Relaxed crystal structures

TiTaSi (P4/nmm), relaxed in r2SCAN:
{"group": "P4/nmm", "origin": 2, "cell": {"a": 3.596, "c": 7.206}, "sites": [["Ta", "2c", 0.25, 0.25, 0.3688], ["Ti", "2a", 0.75, 0.25, 0], ["Si", "2c", 0.25, 0.25, 0.7352]]}

TiNbAs (P4/nmm), relaxed in r2SCAN:
{"group": "P4/nmm", "origin": 2, "cell": {"a": 3.676, "c": 7.2}, "sites": [["Nb", "2c", 0.25, 0.25, 0.364], ["Ti", "2a", 0.75, 0.25, 0], ["As", "2c", 0.25, 0.25, 0.7362]]}
